Relaxed structures: TiAl3

The amount of Au in TiAl3 was varied, by putting it in place of one Al atom (site 5 of 5) in cells of 64, 32 and 16 atoms. In each cell the atoms and the lattice relaxed.

TiAl3 (I4/mmm), relaxed in r2SCAN+D3(BJ)+SOC:
{"group": "I4/mmm", "cell": {"a": 3.83, "c": 33.395}, "sites": [["Al", "4c", 0, 0.5, 0], ["Al", "4d", 0, 0.5, 0.25], ["Al", "4e", 0, 0, 0.1873], ["Al", "4e", 0, 0, 0.4376], ["Al", "8g", 0, 0.5, 0.1236], ["Ti", "4e", 0, 0, 0.0583], ["Ti", "4e", 0, 0, 0.3136]]}

Au substituting for Al (site 5 of 5) in TiAl3 (I4/mmm), 2.08% Au, relaxed in r2SCAN:
64
Lattice="-7.7114 -0.0004 -0.001 0.0004 7.7169 0.001 1.9257 1.9272 -16.7923" pbc="T T T"
Al -3.859 1.927 -16.788
Al -0.001 1.928 -16.788
Al -5.786 3.856 -16.78
Al -1.93 3.856 -16.788
Al -3.859 5.785 -16.788
Al -0.001 5.785 -16.787
Al 1.926 7.715 -16.786
Ti -1.931 1.877 -14.881
Ti -1.93 5.835 -14.881
Ti -5.786 1.931 -14.839
Ti -5.786 5.779 -14.839
Al -3.831 3.856 -14.669
Al -0.029 3.856 -14.667
Al -3.864 7.715 -14.684
Al 0.005 7.715 -14.683
Au -1.93 3.857 -12.701
Al -3.842 1.938 -12.642
Al -0.017 1.938 -12.641
Al -5.785 3.857 -12.642
Al -3.842 5.775 -12.642
Al -0.016 5.775 -12.641
Al -5.785 7.715 -12.639
Al -1.93 7.715 -12.646
Al -1.929 1.954 -10.559
Al -1.929 5.759 -10.559
Al -5.785 1.921 -10.511
Ti -3.892 3.857 -10.498
Ti 0.034 3.857 -10.497
Al -5.785 5.792 -10.511
Ti -3.849 7.715 -10.53
Ti -0.008 7.716 -10.529
Al -3.853 1.926 -8.393
Al -0.005 1.926 -8.393
Al -5.784 3.857 -8.385
Al -1.929 3.857 -8.399
Al -3.853 5.788 -8.394
Al -0.004 5.788 -8.393
Al -5.784 7.715 -8.387
Al -1.929 7.716 -8.402
Ti -5.785 1.93 -6.251
Ti -1.928 1.927 -6.257
Al -3.854 3.858 -6.296
Al -0.002 3.857 -6.295
Ti -5.784 5.784 -6.25
Ti -1.928 5.788 -6.256
Al -3.855 7.716 -6.294
Al -0.001 7.716 -6.293
Al -3.855 5.787 -4.15
Al -3.855 1.928 -4.15
Al 0 1.928 -4.147
Al -5.784 3.856 -4.147
Al -1.929 3.857 -4.147
Al 0 5.787 -4.147
Al -5.784 7.718 -4.149
Al -1.928 7.718 -4.148
Al -5.782 1.929 -2.093
Al -1.929 1.929 -2.092
Al -5.785 5.787 -2.099
Al -1.926 5.788 -2.098
Ti -3.854 3.856 -1.947
Ti 0 3.855 -1.941
Ti -3.855 7.72 -1.946
Ti 0.001 7.722 -1.941
Al -3.855 5.787 -0.018

Au substituting for Al (site 5 of 5) in TiAl3 (I4/mmm), 2.08% Au, relaxed in PBEsol:
64
Lattice="-7.6939 -0.0003 -0.001 0.0003 7.6988 0.0009 1.9214 1.9228 -16.7725" pbc="T T T"
Al -3.85 1.923 -16.768
Al -0.001 1.923 -16.767
Al -5.772 3.847 -16.759
Al -1.926 3.847 -16.766
Al -3.85 5.771 -16.767
Al -0.001 5.772 -16.767
Al 1.922 7.697 -16.766
Ti -1.926 1.872 -14.865
Ti -1.925 5.823 -14.865
Ti -5.773 1.928 -14.823
Ti -5.773 5.765 -14.823
Al -3.82 3.847 -14.65
Al -3.856 7.697 -14.669
Al 0.006 7.697 -14.668
Al -0.031 3.847 -14.649
Au -1.926 3.848 -12.685
Al -3.831 1.936 -12.626
Al -0.019 1.937 -12.625
Al -5.772 3.848 -12.626
Al -3.831 5.759 -12.625
Al -0.018 5.759 -12.625
Al -5.772 7.698 -12.623
Al -1.925 7.697 -12.629
Al -1.925 1.953 -10.55
Al -5.772 1.916 -10.499
Ti -3.884 3.848 -10.486
Ti 0.035 3.848 -10.485
Al -1.925 5.743 -10.55
Al -5.772 5.78 -10.499
Ti -3.84 7.697 -10.518
Ti -0.009 7.698 -10.517
Al -3.844 1.922 -8.385
Al -0.005 1.922 -8.385
Al -5.771 3.848 -8.376
Al -1.925 3.848 -8.39
Al -3.844 5.774 -8.385
Al -0.004 5.774 -8.384
Al -5.771 7.698 -8.377
Al -1.924 7.698 -8.395
Al -3.846 3.849 -6.287
Al -0.002 3.848 -6.287
Al -3.846 7.698 -6.286
Al -0.002 7.698 -6.286
Ti -5.772 1.926 -6.243
Ti -1.924 1.923 -6.25
Ti -5.771 5.771 -6.243
Ti -1.924 5.774 -6.25
Al -3.847 1.924 -4.146
Al 0 1.923 -4.144
Al -5.771 3.847 -4.143
Al -1.924 3.847 -4.143
Al -3.847 5.773 -4.147
Al -0.001 5.774 -4.144
Al -5.771 7.7 -4.146
Al -1.924 7.7 -4.145
Al -5.769 1.924 -2.087
Al -1.924 1.924 -2.087
Al -5.772 5.774 -2.093
Al -1.922 5.774 -2.093
Ti -3.845 3.847 -1.942
Ti 0 3.846 -1.937
Ti -3.846 7.702 -1.941
Ti 0.001 7.704 -1.937
Al -3.847 5.774 -0.017

Au substituting for Al (site 5 of 5) in TiAl3 (I4/mmm), 2.08% Au, relaxed in HSE06:
64
Lattice="-7.7012 -0.0007 -0.0014 0.0007 7.7065 0.0013 1.9225 1.9241 -16.8465" pbc="T T T"
Al -3.854 1.924 -16.843
Al -0.002 1.924 -16.842
Al -5.779 3.85 -16.833
Al -1.928 3.85 -16.844
Al -3.854 5.776 -16.842
Al -0.001 5.777 -16.842
Al 1.923 7.704 -16.841
Ti -5.779 1.928 -14.895
Ti -1.929 1.874 -14.942
Ti -5.779 5.771 -14.895
Ti -1.928 5.826 -14.942
Al -3.826 3.85 -14.717
Al -0.031 3.85 -14.716
Al -3.858 7.703 -14.736
Al 0.003 7.704 -14.735
Au -1.928 3.852 -12.753
Al -3.837 1.936 -12.687
Al -0.018 1.937 -12.685
Al -5.778 3.851 -12.684
Al -3.836 5.765 -12.686
Al -0.017 5.765 -12.685
Al -5.778 7.705 -12.684
Al -1.927 7.704 -12.692
Al -1.927 1.955 -10.602
Al -1.927 5.747 -10.601
Ti -3.843 7.704 -10.567
Ti -0.009 7.705 -10.566
Al -5.778 1.918 -10.544
Ti -3.889 3.851 -10.531
Ti 0.036 3.852 -10.53
Al -5.777 5.784 -10.544
Al -3.848 1.923 -8.418
Al -0.006 1.924 -8.417
Al -5.777 3.851 -8.408
Al -1.927 3.852 -8.424
Al -3.847 5.78 -8.418
Al -0.005 5.78 -8.417
Al -5.776 7.704 -8.409
Al -1.926 7.705 -8.429
Ti -5.778 1.927 -6.265
Ti -1.926 1.925 -6.273
Al -3.849 3.852 -6.315
Al -0.002 3.852 -6.314
Ti -5.777 5.776 -6.265
Ti -1.926 5.779 -6.273
Al -3.85 7.705 -6.314
Al -0.002 7.705 -6.313
Al -3.85 1.925 -4.162
Al 0 1.925 -4.159
Al -5.776 3.85 -4.158
Al -1.926 3.851 -4.157
Al -3.85 5.779 -4.162
Al 0 5.779 -4.158
Al -5.776 7.707 -4.16
Al -1.926 7.708 -4.159
Al -5.774 1.926 -2.095
Al -1.926 1.926 -2.095
Al -5.778 5.779 -2.102
Al -1.923 5.78 -2.101
Ti 0 3.85 -1.938
Ti -3.849 3.851 -1.945
Ti -3.849 7.709 -1.945
Ti 0.001 7.712 -1.938
Al -3.85 5.779 -0.018

Au substituting for Al (site 5 of 5) in TiAl3 (I4/mmm), 4.17% Au, relaxed in r2SCAN:
32
Lattice="3.8586 3.8624 0 3.8587 -3.8625 0 1.9293 1.9312 -16.7868" pbc="T T T"
Al 3.859 1.931 -16.775
Al 7.717 1.931 -16.775
Al 5.788 3.862 -16.775
Ti 5.788 -1.877 -14.866
Ti 5.788 1.877 -14.866
Al 3.827 0 -14.649
Al 3.89 3.862 -14.649
Au 5.788 3.862 -12.688
Al 5.788 0 -12.644
Al 3.859 1.931 -12.639
Al 7.717 1.931 -12.638
Al 1.93 1.899 -10.568
Al 5.788 1.964 -10.568
Ti 3.901 0 -10.497
Ti 7.674 0 -10.497
Al 3.859 -1.931 -8.392
Al 1.929 0 -8.393
Al 5.788 0 -8.389
Al 3.859 1.931 -8.392
Al 3.857 0 -6.295
Al 3.86 3.863 -6.295
Ti 5.788 -1.928 -6.248
Ti 5.788 1.928 -6.248
Al 3.859 -1.931 -4.144
Al 1.929 0 -4.144
Al 5.788 0 -4.142
Al 3.859 1.931 -4.143
Al 1.932 1.932 -2.09
Al 5.785 1.931 -2.09
Ti 3.858 -0.002 -1.936
Ti 7.718 0.002 -1.936
Al 3.859 -1.931 -0.005

Au substituting for Al (site 5 of 5) in TiAl3 (I4/mmm), 4.17% Au, relaxed in PBEsol:
32
Lattice="3.8486 3.8524 0 3.8487 -3.8525 0 1.9243 1.9262 -16.7688" pbc="T T T"
Al 3.849 1.926 -16.756
Al 7.697 1.926 -16.755
Al 5.773 3.852 -16.755
Ti 5.773 -1.87 -14.851
Ti 5.773 1.87 -14.851
Al 3.814 0 -14.632
Al 3.883 3.852 -14.632
Au 5.773 3.852 -12.673
Al 5.773 0 -12.629
Al 3.849 1.926 -12.624
Al 7.697 1.926 -12.623
Al 1.925 1.89 -10.562
Al 5.773 1.962 -10.562
Ti 3.893 0 -10.486
Ti 7.653 0 -10.486
Al 3.849 -1.926 -8.385
Al 1.924 0 -8.386
Al 5.773 0 -8.383
Al 3.849 1.926 -8.385
Al 3.848 0 -6.29
Al 3.85 3.853 -6.29
Ti 5.773 -1.924 -6.241
Ti 5.773 1.923 -6.241
Al 3.849 -1.926 -4.141
Al 1.924 0 -4.14
Al 5.773 0 -4.138
Al 3.849 1.926 -4.14
Al 1.927 1.927 -2.084
Al 5.77 1.926 -2.084
Ti 3.848 -0.002 -1.931
Ti 7.698 0.002 -1.931
Al 3.849 -1.926 -0.003

Au substituting for Al (site 5 of 5) in TiAl3 (I4/mmm), 4.17% Au, relaxed in HSE06:
32
Lattice="3.8548 3.8577 0 3.8549 -3.8578 0 1.9274 1.9288 -16.8339" pbc="T T T"
Al 3.855 1.929 -16.821
Al 7.71 1.929 -16.821
Al 5.782 3.858 -16.825
Ti 5.782 -1.875 -14.92
Ti 5.782 1.875 -14.92
Al 3.823 0 -14.69
Al 3.886 3.858 -14.69
Al 5.782 0 -12.684
Al 3.855 1.929 -12.678
Al 7.71 1.929 -12.677
Au 5.782 3.858 -12.731
Al 1.928 1.893 -10.605
Al 5.782 1.964 -10.605
Ti 3.9 -0.001 -10.526
Ti 7.665 0 -10.526
Al 3.855 -1.929 -8.412
Al 1.927 0 -8.413
Al 5.782 0 -8.411
Al 3.855 1.929 -8.412
Ti 5.782 -1.926 -6.26
Al 3.854 0 -6.312
Ti 5.783 1.925 -6.26
Al 3.856 3.858 -6.312
Al 3.855 -1.929 -4.154
Al 1.927 0 -4.154
Al 5.782 0 -4.152
Al 3.855 1.929 -4.154
Al 1.931 1.929 -2.091
Al 5.779 1.928 -2.091
Ti 3.854 -0.003 -1.933
Ti 7.71 0.002 -1.933
Al 3.855 -1.929 -0.004

Au substituting for Al (site 5 of 5) in TiAl3 (I4/mmm), 8.33% Au, relaxed in r2SCAN:
16
Lattice="0 -3.8705 0 -3.86 0 0 1.93 -1.9353 -16.7821" pbc="T T T"
Al 0 -1.935 -16.772
Ti -1.93 -1.935 -14.898
Al 0 -3.871 -14.632
Au -1.93 -3.871 -12.683
Al 0 -1.935 -12.638
Al -1.93 -1.935 -10.588
Ti 0 -3.871 -10.465
Al -1.93 -3.871 -8.38
Al 0 -1.935 -8.377
Al 0 -3.871 -6.292
Ti -1.93 -1.935 -6.232
Al -1.93 -3.871 -4.138
Al 0 -1.935 -4.136
Al -1.93 -1.935 -2.098
Ti 0 -3.871 -1.925
Al 0 -1.935 -0.003

Au substituting for Al (site 5 of 5) in TiAl3 (I4/mmm), 8.33% Au, relaxed in PBEsol:
16
Lattice="0 -3.8601 0 -3.8495 0 0 1.9248 -1.93 -16.7552" pbc="T T T"
Al 0 -1.93 -16.742
Ti -1.925 -1.93 -14.873
Al 0 -3.86 -14.604
Au -1.925 -3.86 -12.663
Al 0 -1.93 -12.616
Al -1.925 -1.93 -10.581
Ti 0 -3.86 -10.451
Al -1.925 -3.86 -8.371
Al 0 -1.93 -8.368
Al 0 -3.86 -6.282
Ti -1.925 -1.93 -6.223
Al -1.925 -3.86 -4.132
Al 0 -1.93 -4.13
Al -1.925 -1.93 -2.089
Ti 0 -3.86 -1.917
Al 0 -1.93 0.001

Au substituting for Al (site 5 of 5) in TiAl3 (I4/mmm), 8.33% Au, relaxed in r2SCAN+D3(BJ)+SOC:
16
Lattice="0 -3.847 0 -3.8364 0 0 1.9182 -1.9235 -16.6591" pbc="T T T"
Al 0 -1.923 -16.645
Ti -1.918 -1.923 -14.78
Al 0 -3.847 -14.523
Au -1.918 -3.847 -12.588
Al 0 -1.923 -12.545
Al -1.918 -1.923 -10.51
Ti 0 -3.847 -10.395
Al -1.918 -3.847 -8.323
Al 0 -1.923 -8.32
Al 0 -3.847 -6.247
Ti -1.918 -1.923 -6.189
Al -1.918 -3.847 -4.108
Al 0 -1.923 -4.107
Al -1.918 -1.923 -2.082
Ti 0 -3.847 -1.91
Al 0 -1.923 0

Au substituting for Al (site 5 of 5) in TiAl3 (I4/mmm), 8.33% Au, relaxed in HSE06:
16
Lattice="0 -3.8628 0 -3.8567 0 0 1.9284 -1.9314 -16.8428" pbc="T T T"
Al 0 -1.931 -16.832
Ti -1.928 -1.931 -14.971
Al 0 -3.863 -14.684
Au -1.928 -3.863 -12.743
Al 0 -1.931 -12.686
Al -1.928 -1.931 -10.639
Ti 0 -3.863 -10.494
Al -1.928 -3.863 -8.405
Al 0 -1.931 -8.398
Al 0 -3.863 -6.314
Ti -1.928 -1.931 -6.246
Al -1.928 -3.863 -4.152
Al 0 -1.931 -4.149
Al -1.928 -1.931 -2.105
Ti 0 -3.863 -1.92
Al 0 -1.931 -0.006
